Relaxed structures from a DFT study of these cases:
- tetrakis(dimethylamido)hafnium adsorbed on TiN(111), with a full layer of NH in the places of the next N
- the reaction N-H* + Hf(NMe2)4 → N-Hf(NMe2)3* + HNMe2 (Hf(NMe2)4 = tetrakis(dimethylamido)hafnium) on TiN(111), with a full layer of NH in the places of the next N

They can include metastable forms and reference structures, such as a clean host or a free molecule. Learned potentials proposed many of the starting structures, and made any amorphous part.

A slab (C8H36HfN52O12Ti48), relaxed in r2SCAN+rVV10 with the first 48 atoms held:
157
Lattice="10.3475 0 0 -5.1737 8.9612 0 0 0 32.5" pbc="T T F"
O 1.725 0 6
O 6.898 0 6
O -0.862 1.494 6
O 4.312 1.494 6
O 1.725 2.987 6
O 6.898 2.987 6
O -0.862 4.481 6
O 4.312 4.481 6
O -3.449 5.974 6
O 1.725 5.974 6
O -0.862 7.468 6
O 4.312 7.468 6
Ti 3.449 0 6.95
Ti 8.623 0 6.95
Ti 0.862 1.494 6.95
Ti 6.036 1.494 6.95
Ti -1.725 2.987 6.95
Ti 3.449 2.987 6.95
Ti 0.862 4.481 6.95
Ti 6.036 4.481 6.95
Ti -1.725 5.974 6.95
Ti 3.449 5.974 6.95
Ti -4.312 7.468 6.95
Ti 0.862 7.468 6.95
N 0 0 8.17
N 5.174 0 8.17
N 2.587 1.494 8.17
N 7.761 1.494 8.17
N 0 2.987 8.17
N 5.174 2.987 8.17
N -2.587 4.481 8.17
N 2.587 4.481 8.17
N 0 5.974 8.17
N 5.174 5.974 8.17
N -2.587 7.468 8.17
N 2.587 7.468 8.17
Ti 1.725 0 9.389
Ti 6.898 0 9.389
Ti -0.862 1.494 9.389
Ti 4.312 1.494 9.389
Ti 1.725 2.987 9.389
Ti 6.898 2.987 9.389
Ti -0.862 4.481 9.389
Ti 4.312 4.481 9.389
Ti -3.449 5.974 9.389
Ti 1.725 5.974 9.389
Ti -0.862 7.468 9.389
Ti 4.312 7.468 9.389
N 3.45 0 10.611
N 8.623 0.001 10.612
N 0.863 1.494 10.611
N 6.036 1.494 10.61
N -1.724 2.988 10.611
N 3.449 2.988 10.611
N 0.863 4.481 10.611
N 6.037 4.481 10.612
N -1.724 5.974 10.611
N 3.45 5.974 10.611
N -4.311 7.467 10.611
N 0.862 7.468 10.611
Ti 0.005 0 11.833
Ti 5.175 0.002 11.833
Ti 2.586 1.494 11.834
Ti 7.76 1.498 11.833
Ti 0.001 2.986 11.834
Ti 5.175 2.988 11.835
Ti 2.587 4.483 11.836
Ti 7.76 4.479 11.835
Ti 0.002 5.975 11.835
Ti 5.174 5.976 11.835
Ti -2.588 7.47 11.835
Ti 2.584 7.466 11.834
N -0.861 1.498 13.048
N 4.313 1.492 13.049
N 4.316 7.465 13.049
N 1.72 8.96 13.049
N 1.724 0 13.057
N 1.722 2.987 13.05
N 6.898 2.987 13.057
N -0.863 4.479 13.05
N 4.313 4.483 13.05
N -3.451 5.975 13.052
N 1.724 5.975 13.057
N -0.86 7.469 13.05
Ti 3.449 0.001 14.284
Ti 8.625 0.002 14.253
Ti 0.865 1.496 14.291
Ti 6.037 1.494 14.29
Ti -1.726 2.991 14.296
Ti 3.45 2.989 14.265
Ti 0.863 4.484 14.287
Ti 6.037 4.48 14.287
Ti -1.726 5.974 14.273
Ti 3.449 5.975 14.29
Ti -4.306 7.47 14.3
Ti 0.861 7.465 14.301
N 10.339 0.003 15.348
N 7.765 1.485 15.347
N 2.594 7.476 15.347
N 5.173 0.002 15.366
N 2.591 1.499 15.356
N 0 2.989 15.365
N 5.169 2.987 15.355
N -2.584 4.485 15.357
N 2.59 4.478 15.355
N -0.006 5.974 15.354
N 5.174 5.975 15.365
N -2.582 7.465 15.354
H 5.149 -0.001 16.381
H 10.284 0.012 16.36
H 7.795 1.426 16.357
H 2.624 1.539 16.369
H -0.007 3.002 16.38
H 5.102 2.974 16.367
H 2.616 4.432 16.368
H -2.613 4.546 16.372
H -0.075 5.903 16.366
H 5.177 5.962 16.379
H -2.48 7.453 16.366
H 2.63 7.537 16.358
H 1.642 0.083 17.623
H 6.838 2.798 17.578
H 1.833 6.075 17.566
H -4.279 7.492 17.97
H 0.852 7.44 18.088
H 8.484 2.832 18.202
H 1.127 3.751 18.229
H 5.264 4.64 18.204
C 1.25 6.473 18.407
C -3.66 8.281 18.404
H 3.933 0.552 18.51
C 7.443 3.038 18.463
N 0.18 5.572 18.774
N -2.383 7.758 18.838
N 7.274 4.421 18.851
C 0.69 4.254 19.106
C 5.881 4.732 19.112
H 1.946 6.64 19.246
H -4.215 8.746 19.236
H 7.146 2.352 19.272
Hf -1.748 5.882 19.343
C -1.524 8.823 19.321
H -0.109 3.608 19.492
H 5.766 5.759 19.481
H -0.593 8.424 19.742
H 5.45 4.063 19.873
H 1.467 4.304 19.884
H 3.165 0.456 20.111
N -1.589 5.829 21.38
H 0.348 6.642 21.406
H 6.863 4.996 21.741
C -0.446 6.349 22.099
C -2.631 5.404 22.288
H -0.705 7.23 22.707
H -0.025 5.598 22.785
H -2.999 6.234 22.912
H -2.274 4.62 22.974

A slab (C8H36HfN52O12Ti48), relaxed in r2SCAN+rVV10 with the first 48 atoms held:
157
Lattice="10.3475 0 0 -5.1737 8.9612 0 0 0 32.5" pbc="T T F"
O 1.725 0 6
O 6.898 0 6
O -0.862 1.494 6
O 4.312 1.494 6
O 1.725 2.987 6
O 6.898 2.987 6
O -0.862 4.481 6
O 4.312 4.481 6
O -3.449 5.974 6
O 1.725 5.974 6
O -0.862 7.468 6
O 4.312 7.468 6
Ti 3.449 0 6.95
Ti 8.623 0 6.95
Ti 0.862 1.494 6.95
Ti 6.036 1.494 6.95
Ti -1.725 2.987 6.95
Ti 3.449 2.987 6.95
Ti 0.862 4.481 6.95
Ti 6.036 4.481 6.95
Ti -1.725 5.974 6.95
Ti 3.449 5.974 6.95
Ti -4.312 7.468 6.95
Ti 0.862 7.468 6.95
N 0 0 8.17
N 5.174 0 8.17
N 2.587 1.494 8.17
N 7.761 1.494 8.17
N 0 2.987 8.17
N 5.174 2.987 8.17
N -2.587 4.481 8.17
N 2.587 4.481 8.17
N 0 5.974 8.17
N 5.174 5.974 8.17
N -2.587 7.468 8.17
N 2.587 7.468 8.17
Ti 1.725 0 9.389
Ti 6.898 0 9.389
Ti -0.862 1.494 9.389
Ti 4.312 1.494 9.389
Ti 1.725 2.987 9.389
Ti 6.898 2.987 9.389
Ti -0.862 4.481 9.389
Ti 4.312 4.481 9.389
Ti -3.449 5.974 9.389
Ti 1.725 5.974 9.389
Ti -0.862 7.468 9.389
Ti 4.312 7.468 9.389
N 3.45 0 10.61
N 8.623 0 10.611
N 0.863 1.494 10.611
N 6.036 1.494 10.611
N -1.725 2.988 10.611
N 3.45 2.988 10.611
N 0.863 4.481 10.611
N 6.036 4.481 10.611
N -1.724 5.975 10.611
N 3.45 5.974 10.611
N -4.311 7.468 10.611
N 0.863 7.468 10.61
Ti 5.173 0.001 11.834
Ti 2.591 1.495 11.833
Ti 7.762 1.494 11.833
Ti -0.002 2.991 11.834
Ti 5.173 2.986 11.835
Ti -2.584 4.481 11.835
Ti 2.587 4.48 11.835
Ti 0 5.974 11.835
Ti 5.173 5.977 11.835
Ti -2.587 7.47 11.834
Ti 2.588 7.469 11.834
Ti 5.173 8.958 11.833
N 6.9 0.002 13.049
N 9.481 1.495 13.049
N 1.729 2.99 13.049
N 1.726 5.972 13.05
N -3.448 8.957 13.049
N 4.311 1.494 13.056
N 6.901 2.986 13.05
N -0.862 4.48 13.058
N 4.31 4.479 13.051
N -3.449 5.977 13.051
N -0.865 7.468 13.05
N 4.312 7.468 13.057
Ti 3.452 0 14.291
Ti 8.624 0.001 14.291
Ti 0.865 1.494 14.255
Ti 6.035 1.495 14.284
Ti -1.727 2.991 14.3
Ti 3.455 2.988 14.299
Ti 0.862 4.482 14.29
Ti 6.035 4.483 14.273
Ti -1.724 5.973 14.288
Ti 3.45 5.977 14.287
Ti 0.863 7.468 14.264
Ti 6.035 7.466 14.297
N 0.004 0.01 15.348
N 2.579 1.492 15.349
N 0.007 2.98 15.347
N 7.76 1.494 15.366
N 5.178 2.992 15.354
N 2.586 4.481 15.364
N 7.754 4.482 15.355
N 0.003 5.979 15.355
N 5.176 5.971 15.356
N -2.587 7.468 15.365
N 2.581 7.469 15.355
N 0.004 8.957 15.355
H 0.034 0.064 16.359
H 2.531 1.481 16.361
H 7.733 1.497 16.381
H 0.044 2.917 16.358
H 5.279 3 16.366
H 2.594 4.482 16.379
H 7.689 4.547 16.367
H 5.146 5.9 16.37
H 0.033 6.026 16.368
H -2.595 7.456 16.38
H 2.52 7.471 16.368
H 0.04 8.912 16.368
H 4.252 1.366 17.639
H -0.745 4.39 17.561
H 4.248 7.644 17.586
H 3.499 2.915 17.986
H -1.692 3.009 18.109
H 2.676 5.814 18.184
H -1.488 6.705 18.22
H 5.901 7.59 18.187
C 4.128 2.132 18.417
C -1.31 3.987 18.413
H 6.573 0.926 18.517
C 4.862 7.385 18.46
N 5.404 2.668 18.835
N -2.393 4.869 18.786
N 4.69 5.996 18.826
C 3.295 5.695 19.088
C -1.908 6.199 19.104
H -0.601 3.842 19.246
C 6.278 1.618 19.323
H 3.584 1.669 19.258
Hf 6.028 4.547 19.34
H 4.58 8.06 19.283
H 3.169 4.66 19.43
H -2.717 6.831 19.492
H 7.202 2.035 19.744
H -1.125 6.17 19.877
H 2.873 6.35 19.866
H 5.802 1.022 20.117
N 6.178 4.59 21.379
H -2.136 4.073 21.453
H 4.165 5.115 21.692
C 7.369 4.251 22.126
C 5.065 4.865 22.26
H 7.228 3.345 22.737
H -2.688 5.06 22.815
H 4.825 4.002 22.9
H 5.274 5.715 22.929

A slab (C8H36HfN52O12Ti48), relaxed in r2SCAN+rVV10 with the first 48 atoms held:
157
Lattice="10.3475 0 0 -5.1737 8.9612 0 0 0 32.5" pbc="T T F"
O 1.725 0 6
O 6.898 0 6
O -0.862 1.494 6
O 4.312 1.494 6
O 1.725 2.987 6
O 6.898 2.987 6
O -0.862 4.481 6
O 4.312 4.481 6
O -3.449 5.974 6
O 1.725 5.974 6
O -0.862 7.468 6
O 4.312 7.468 6
Ti 3.449 0 6.95
Ti 8.623 0 6.95
Ti 0.862 1.494 6.95
Ti 6.036 1.494 6.95
Ti -1.725 2.987 6.95
Ti 3.449 2.987 6.95
Ti 0.862 4.481 6.95
Ti 6.036 4.481 6.95
Ti -1.725 5.974 6.95
Ti 3.449 5.974 6.95
Ti -4.312 7.468 6.95
Ti 0.862 7.468 6.95
N 0 0 8.17
N 5.174 0 8.17
N 2.587 1.494 8.17
N 7.761 1.494 8.17
N 0 2.987 8.17
N 5.174 2.987 8.17
N -2.587 4.481 8.17
N 2.587 4.481 8.17
N 0 5.974 8.17
N 5.174 5.974 8.17
N -2.587 7.468 8.17
N 2.587 7.468 8.17
Ti 1.725 0 9.389
Ti 6.898 0 9.389
Ti -0.862 1.494 9.389
Ti 4.312 1.494 9.389
Ti 1.725 2.987 9.389
Ti 6.898 2.987 9.389
Ti -0.862 4.481 9.389
Ti 4.312 4.481 9.389
Ti -3.449 5.974 9.389
Ti 1.725 5.974 9.389
Ti -0.862 7.468 9.389
Ti 4.312 7.468 9.389
N 3.45 0 10.612
N 8.623 0.001 10.611
N 0.863 1.494 10.611
N 6.037 1.493 10.612
N -1.724 2.988 10.612
N 3.45 2.987 10.611
N 0.862 4.481 10.612
N 6.036 4.481 10.61
N -1.724 5.975 10.611
N 3.449 5.975 10.611
N -4.311 7.469 10.611
N 0.862 7.467 10.61
Ti 0 0.001 11.834
Ti 5.175 0.002 11.835
Ti 2.587 1.494 11.837
Ti 7.762 1.495 11.833
Ti 0.001 2.986 11.835
Ti 5.177 2.987 11.834
Ti -2.587 4.482 11.834
Ti 2.585 4.48 11.835
Ti 0.001 5.974 11.836
Ti 5.176 5.977 11.833
Ti -2.589 7.468 11.835
Ti 2.586 7.47 11.835
N -0.862 1.494 13.05
N 4.312 4.481 13.044
N -0.863 7.468 13.05
N 6.898 0.001 13.052
N 4.314 1.491 13.054
N 1.722 2.989 13.053
N 6.899 2.984 13.053
N -0.862 4.481 13.053
N -3.449 5.977 13.053
N 1.723 5.973 13.053
N 4.314 7.469 13.052
N -3.449 8.96 13.054
Ti 8.623 0.001 14.278
Ti 0.865 1.496 14.28
Ti 6.037 1.49 14.297
Ti -1.726 2.989 14.283
Ti 3.453 2.986 14.276
Ti 0.861 4.482 14.3
Ti 6.036 4.483 14.275
Ti -1.729 5.977 14.285
Ti 3.447 5.977 14.278
Ti -4.31 7.472 14.297
Ti 0.862 7.461 14.282
Ti -1.718 8.96 14.291
N 5.172 2.995 15.35
N 2.596 4.479 15.349
N 5.168 5.969 15.349
N -0.001 0.005 15.36
N 2.589 1.495 15.354
N 7.764 1.493 15.362
N -0.001 2.985 15.362
N 7.758 4.482 15.355
N -0.003 5.977 15.356
N -2.583 7.468 15.362
N 2.588 7.469 15.354
N 0.001 8.954 15.359
H 10.311 0.053 16.372
H 2.587 1.5 16.368
H 7.812 1.483 16.376
H -0.023 2.947 16.376
H 5.169 3.027 16.363
H -2.59 4.488 16.37
H 2.65 4.478 16.361
H 5.146 5.927 16.361
H -0.092 5.995 16.369
H -2.553 7.52 16.377
H 2.571 7.485 16.368
H 0.049 8.873 16.371
H 1.029 4.448 17.61
H 5.808 7.431 17.621
H 6.106 1.614 17.677
H 4.379 1.481 17.973
H 1.701 5.995 18.121
H 1.48 0.755 18.186
H -1.344 3.899 18.218
H 6.68 6.025 18.226
C 5.359 1.342 18.436
C 1.066 5.165 18.442
C -4.005 7.03 18.493
H 2.459 8.823 18.589
N -0.257 5.632 18.788
N -2.883 7.871 18.85
N 0.361 8.936 18.875
C 1.868 0.275 19.098
C -1.142 4.525 19.102
H 5.459 2.058 19.269
H 1.555 4.66 19.293
H 5.62 6.946 19.32
Hf -0.96 7.453 19.359
C 1.702 8.724 19.385
H 2.703 0.89 19.459
H -2.107 4.887 19.477
H 1.812 7.717 19.807
H 1.076 0.325 19.861
H -0.718 3.874 19.882
H 7.133 0.477 20.181
H 0.717 6.011 21.444
N -0.963 7.272 21.396
H -2.649 8.479 21.738
C 0.042 6.533 22.128
C -1.886 7.931 22.294
H -0.412 5.774 22.784
H 0.653 7.187 22.769
H -2.406 7.208 22.941
H -1.376 8.647 22.958

A slab (C8H36HfN52O12Ti48), relaxed in r2SCAN+rVV10 with the first 48 atoms held:
157
Lattice="10.3475 0 0 -5.1737 8.9612 0 0 0 32.5" pbc="T T F"
O 1.725 0 6
O 6.898 0 6
O -0.862 1.494 6
O 4.312 1.494 6
O 1.725 2.987 6
O 6.898 2.987 6
O -0.862 4.481 6
O 4.312 4.481 6
O -3.449 5.974 6
O 1.725 5.974 6
O -0.862 7.468 6
O 4.312 7.468 6
Ti 3.449 0 6.95
Ti 8.623 0 6.95
Ti 0.862 1.494 6.95
Ti 6.036 1.494 6.95
Ti -1.725 2.987 6.95
Ti 3.449 2.987 6.95
Ti 0.862 4.481 6.95
Ti 6.036 4.481 6.95
Ti -1.725 5.974 6.95
Ti 3.449 5.974 6.95
Ti -4.312 7.468 6.95
Ti 0.862 7.468 6.95
N 0 0 8.17
N 5.174 0 8.17
N 2.587 1.494 8.17
N 7.761 1.494 8.17
N 0 2.987 8.17
N 5.174 2.987 8.17
N -2.587 4.481 8.17
N 2.587 4.481 8.17
N 0 5.974 8.17
N 5.174 5.974 8.17
N -2.587 7.468 8.17
N 2.587 7.468 8.17
Ti 1.725 0 9.389
Ti 6.898 0 9.389
Ti -0.862 1.494 9.389
Ti 4.312 1.494 9.389
Ti 1.725 2.987 9.389
Ti 6.898 2.987 9.389
Ti -0.862 4.481 9.389
Ti 4.312 4.481 9.389
Ti -3.449 5.974 9.389
Ti 1.725 5.974 9.389
Ti -0.862 7.468 9.389
Ti 4.312 7.468 9.389
N 3.448 0 10.612
N 8.624 0 10.61
N 0.863 1.494 10.611
N 6.036 1.494 10.611
N -1.723 2.988 10.61
N 3.449 2.987 10.611
N 0.863 4.481 10.612
N 6.037 4.482 10.609
N -1.724 5.975 10.611
N 3.45 5.975 10.612
N -4.311 7.468 10.612
N 0.862 7.468 10.61
Ti 0.002 0 11.836
Ti 5.172 0 11.834
Ti 2.586 1.495 11.836
Ti 7.763 1.496 11.831
Ti 0.002 2.986 11.834
Ti 5.176 2.991 11.833
Ti 2.587 4.48 11.835
Ti 7.76 4.478 11.833
Ti 0 5.977 11.836
Ti 5.173 5.973 11.836
Ti -2.585 7.47 11.838
Ti 2.588 7.468 11.834
N 6.898 0 13.044
N -0.863 4.479 13.049
N 6.898 5.973 13.049
N 1.727 0 13.058
N -0.861 1.496 13.051
N 4.309 1.491 13.05
N 1.724 2.986 13.05
N 6.9 2.989 13.052
N 4.312 4.482 13.054
N 1.727 5.975 13.053
N -0.863 7.471 13.057
N 4.312 7.464 13.053
Ti 8.623 0.002 14.272
Ti 0.865 1.495 14.29
Ti 6.039 1.498 14.27
Ti -1.722 2.988 14.291
Ti 3.453 2.99 14.276
Ti 0.864 4.481 14.276
Ti 6.041 4.482 14.289
Ti -1.725 5.975 14.279
Ti 3.45 5.977 14.299
Ti 0.858 7.467 14.285
Ti 6.031 7.468 14.288
Ti -1.728 8.956 14.309
N 7.759 1.487 15.345
N 5.181 0.006 15.356
N 10.343 0.002 15.355
N 2.59 1.5 15.362
N 0.002 2.99 15.361
N 5.176 2.985 15.353
N -2.585 4.486 15.361
N 2.586 4.478 15.356
N 0.001 5.971 15.351
N 5.178 5.975 15.362
N -2.592 7.462 15.359
N 2.582 7.476 15.352
H 5.241 0.079 16.365
H 7.759 1.445 16.357
H 2.611 1.543 16.376
H 0.023 3.005 16.376
H 5.159 2.986 16.367
H 2.54 4.435 16.369
H -2.532 4.515 16.375
H 5.214 5.908 16.376
H -0.008 5.953 16.365
H -2.67 7.356 16.367
H 2.559 7.525 16.364
H 5.156 8.958 16.369
H -0.983 7.834 17.515
H 3.263 6.02 17.588
H 1.898 0.109 17.777
H 8.642 2.653 17.843
H 6.907 2.947 17.852
H 3.913 3.641 18.091
H 4.201 7.326 18.309
C 7.784 2.868 18.5
C 3.79 6.33 18.501
C -1.183 7.44 18.521
H -0.703 6.461 18.591
N 4.84 5.397 18.846
N -2.604 7.324 18.781
C -3.269 8.612 18.778
C 4.315 4.057 19.03
H -4.314 8.51 19.097
H 7.649 1.994 19.159
N -2.355 4.086 19.247
H -0.696 8.112 19.247
H 3.045 6.416 19.307
H 5.095 3.369 19.381
H -0.252 3.899 19.411
H 2.387 0.357 19.471
Hf 6.756 5.692 19.479
H 3.502 4.035 19.773
C -1.147 4.017 20.044
H -1.013 4.928 20.636
H -1.166 3.17 20.747
N 6.625 6.095 21.475
H -1.954 7.224 21.555
H 4.814 5.068 21.762
C -2.73 6.837 22.221
C 5.563 5.62 22.336
H -3.176 7.698 22.744
H 5.047 6.451 22.841
H -2.239 6.215 22.986
H 5.942 4.949 23.123

A slab (C8H36HfN52O12Ti48), relaxed in r2SCAN+rVV10 with the first 48 atoms held:
157
Lattice="10.3475 0 0 -5.1737 8.9612 0 0 0 32.5" pbc="T T F"
O 1.725 0 6
O 6.898 0 6
O -0.862 1.494 6
O 4.312 1.494 6
O 1.725 2.987 6
O 6.898 2.987 6
O -0.862 4.481 6
O 4.312 4.481 6
O -3.449 5.974 6
O 1.725 5.974 6
O -0.862 7.468 6
O 4.312 7.468 6
Ti 3.449 0 6.95
Ti 8.623 0 6.95
Ti 0.862 1.494 6.95
Ti 6.036 1.494 6.95
Ti -1.725 2.987 6.95
Ti 3.449 2.987 6.95
Ti 0.862 4.481 6.95
Ti 6.036 4.481 6.95
Ti -1.725 5.974 6.95
Ti 3.449 5.974 6.95
Ti -4.312 7.468 6.95
Ti 0.862 7.468 6.95
N 0 0 8.17
N 5.174 0 8.17
N 2.587 1.494 8.17
N 7.761 1.494 8.17
N 0 2.987 8.17
N 5.174 2.987 8.17
N -2.587 4.481 8.17
N 2.587 4.481 8.17
N 0 5.974 8.17
N 5.174 5.974 8.17
N -2.587 7.468 8.17
N 2.587 7.468 8.17
Ti 1.725 0 9.389
Ti 6.898 0 9.389
Ti -0.862 1.494 9.389
Ti 4.312 1.494 9.389
Ti 1.725 2.987 9.389
Ti 6.898 2.987 9.389
Ti -0.862 4.481 9.389
Ti 4.312 4.481 9.389
Ti -3.449 5.974 9.389
Ti 1.725 5.974 9.389
Ti -0.862 7.468 9.389
Ti 4.312 7.468 9.389
N 3.45 0.002 10.61
N 8.623 0.001 10.612
N 0.862 1.494 10.611
N 6.037 1.494 10.611
N -1.724 2.986 10.612
N 3.449 2.988 10.611
N 0.863 4.481 10.612
N 6.036 4.48 10.61
N -1.724 5.974 10.609
N 3.449 5.975 10.611
N -4.312 7.469 10.611
N 0.863 7.469 10.611
Ti -0.001 0.003 11.836
Ti 5.172 0.002 11.834
Ti 2.589 1.493 11.835
Ti 7.763 1.495 11.84
Ti 0 2.986 11.838
Ti 5.175 2.987 11.834
Ti -2.587 4.482 11.832
Ti 2.586 4.484 11.836
Ti 0.002 5.976 11.832
Ti 5.175 5.974 11.831
Ti -2.586 7.469 11.828
Ti 2.586 7.465 11.837
N -0.863 4.478 13.049
N -3.449 5.973 13.044
N -0.861 7.47 13.049
N 1.727 0.002 13.051
N -0.863 1.494 13.06
N 4.311 1.492 13.053
N 1.723 2.986 13.051
N 6.9 2.987 13.054
N 4.311 4.483 13.051
N 1.726 5.975 13.057
N 4.309 7.466 13.05
N 1.724 8.96 13.052
Ti 8.625 0.004 14.289
Ti 0.859 1.495 14.295
Ti 6.03 1.493 14.284
Ti 3.445 2.986 14.273
Ti 8.62 2.985 14.3
Ti 0.865 4.488 14.283
Ti 6.038 4.478 14.28
Ti -1.725 5.975 14.267
Ti 3.454 5.978 14.301
Ti -4.306 7.466 14.267
Ti 0.87 7.468 14.289
Ti -1.725 8.96 14.291
N 5.17 2.989 15.348
N -0.007 5.973 15.348
N 5.177 8.952 15.348
N 2.587 1.495 15.36
N 7.757 1.491 15.364
N 0.002 2.992 15.358
N -2.586 4.486 15.354
N 2.588 4.477 15.357
N 5.182 5.974 15.352
N -2.587 7.464 15.354
N 2.59 7.471 15.365
N 0.002 8.958 15.361
H 2.591 1.504 16.375
H 7.647 1.458 16.375
H 5.125 3.027 16.359
H 0.023 3.051 16.369
H 2.59 4.438 16.371
H -2.559 4.53 16.366
H -0.068 5.995 16.36
H 5.246 5.994 16.363
H -2.589 7.457 16.369
H 2.622 7.523 16.381
H 0.03 8.94 16.375
H 5.196 8.881 16.358
H -0.733 1.456 17.689
H 6.707 3.283 17.663
H 1.464 6.028 17.664
H 4.838 1.531 17.82
H 3.857 5.777 17.786
H 0.918 0.972 18.083
C 0.023 1.471 18.488
H 0.291 2.528 18.661
C 6.989 2.96 18.676
C 3.863 6.308 18.749
C 1.492 6.514 18.65
H 0.636 7.196 18.7
C 5.241 1.332 18.826
H 8.063 3.138 18.789
H 4.811 6.845 18.838
N 6.669 1.565 18.905
N 2.741 7.221 18.85
H 4.998 0.293 19.073
H 6.465 3.616 19.389
H 1.339 5.731 19.412
H 4.688 1.971 19.533
H 3.832 5.539 19.539
Hf 7.973 0.155 19.624
N -0.465 0.831 19.69
H 1.425 0.265 20.443
C 0.523 0.819 20.744
H 0.844 1.838 21.012
H 0.116 0.347 21.64
H 2.757 6.774 21.626
N 2.269 8.812 21.558
H 6.831 1.842 21.834
C 2.379 7.563 22.28
C 6.93 0.913 22.401
H 1.406 7.235 22.676
H 5.94 0.663 22.812
H 3.063 7.648 23.138
H 7.595 1.109 23.255

A slab (C6H29HfN51O12Ti48), relaxed in r2SCAN+rVV10 with the first 48 atoms held:
147
Lattice="10.3475 0 0 -5.1737 8.9612 0 0 0 32.5" pbc="T T F"
O 1.725 0 6
O 6.898 0 6
O -0.862 1.494 6
O 4.311 1.494 6
O 1.725 2.987 6
O 6.898 2.987 6
O -0.862 4.481 6
O 4.311 4.481 6
O -3.449 5.974 6
O 1.725 5.974 6
O -0.862 7.468 6
O 4.312 7.468 6
Ti 3.449 0 6.95
Ti 8.623 0 6.95
Ti 0.862 1.494 6.95
Ti 6.036 1.494 6.95
Ti -1.725 2.987 6.95
Ti 3.449 2.987 6.95
Ti 0.862 4.481 6.95
Ti 6.036 4.481 6.95
Ti -1.725 5.974 6.95
Ti 3.449 5.974 6.95
Ti -4.311 7.468 6.95
Ti 0.862 7.468 6.95
N 0 0 8.17
N 5.174 0 8.17
N 2.587 1.494 8.17
N 7.761 1.494 8.17
N 0 2.987 8.17
N 5.174 2.987 8.17
N -2.587 4.481 8.17
N 2.587 4.481 8.17
N 0 5.974 8.17
N 5.174 5.974 8.17
N -2.587 7.468 8.17
N 2.587 7.468 8.17
Ti 1.725 0 9.389
Ti 6.898 0 9.389
Ti -0.862 1.494 9.389
Ti 4.311 1.494 9.389
Ti 1.725 2.987 9.389
Ti 6.898 2.987 9.389
Ti -0.862 4.481 9.389
Ti 4.311 4.481 9.389
Ti -3.449 5.974 9.389
Ti 1.725 5.974 9.389
Ti -0.862 7.468 9.389
Ti 4.312 7.468 9.389
N 3.449 0.009 10.61
N 0.862 1.493 10.609
N 6.034 1.495 10.609
N 3.45 2.997 10.613
N 8.624 2.98 10.608
N 0.861 4.48 10.613
N 6.039 4.481 10.611
N -1.729 5.976 10.609
N 3.449 5.973 10.613
N -4.308 7.468 10.612
N 0.86 7.469 10.612
N 3.452 8.951 10.613
Ti 0.006 0.002 11.83
Ti 5.168 0.014 11.847
Ti 2.587 1.514 11.823
Ti 7.762 1.477 11.817
Ti -0.005 2.974 11.848
Ti 5.177 2.985 11.828
Ti -2.574 4.47 11.82
Ti 2.574 4.495 11.847
Ti -0.006 5.975 11.826
Ti 5.182 5.975 11.835
Ti -2.576 7.48 11.824
Ti 2.574 7.453 11.842
N 6.893 0.002 13.045
N 6.894 2.994 13.044
N -0.859 4.477 13.041
N 4.311 4.484 13.048
N -3.436 5.976 13.036
N -0.859 7.472 13.043
N 4.314 7.462 13.048
N 4.304 1.5 13.057
N 9.479 1.486 13.055
N 1.72 2.984 13.051
N 1.742 5.974 13.082
N -3.454 8.954 13.051
Ti 8.625 0.017 14.235
Ti 3.454 2.973 14.242
Ti -1.738 5.973 14.225
Ti 3.455 0 14.299
Ti 0.86 1.505 14.307
Ti 6.032 1.484 14.299
Ti -1.721 2.988 14.289
Ti 0.848 4.464 14.252
Ti 6.01 4.515 14.335
Ti 0.847 7.483 14.251
Ti 3.524 5.974 14.361
Ti 6.01 7.433 14.357
N 5.172 0.009 15.349
N -0.006 2.981 15.349
N -2.576 4.482 15.34
N 5.186 5.978 15.264
N 10.337 0.002 15.358
N 2.582 1.508 15.363
N 7.757 1.481 15.351
N 5.171 2.987 15.353
N 0.028 5.978 15.431
N 2.552 7.422 15.447
N -2.569 7.464 15.354
N 2.553 4.526 15.473
H -0.666 5.963 16.185
H 2.869 7.985 16.239
H 0.101 3.195 16.342
H 2.835 3.931 16.257
H 0.147 8.75 16.337
H -0.005 0.022 16.373
H 2.608 1.456 16.377
H 7.792 1.527 16.365
H 5.186 2.925 16.367
H 7.695 4.466 16.351
H -2.621 7.459 16.368
H 4.841 4.953 17.137
Hf 1.639 5.967 17.081
H -1.444 5.145 17.85
H -1.302 3.389 18.001
N 0.867 7.684 18.035
H 6.548 0.789 18.074
N 0.542 4.453 18.061
C 4.595 5.127 18.182
H -1.146 7.091 18.23
H 2.754 8.625 18.161
H 0.867 2.373 18.34
C -0.873 4.351 18.338
N 3.29 5.727 18.314
H -0.898 8.84 18.288
C 1.714 8.774 18.47
H 2.298 3.403 18.569
H 5.384 5.78 18.593
C -0.461 7.866 18.578
C 1.218 3.35 18.721
H 4.66 4.176 18.745
H -1.082 4.428 19.417
H 1.725 8.87 19.568
C 3.041 5.998 19.724
H -0.467 7.834 19.68
H 1.035 3.345 19.807
H 2.037 6.396 19.884
H 3.766 6.722 20.126
H 3.138 5.08 20.325
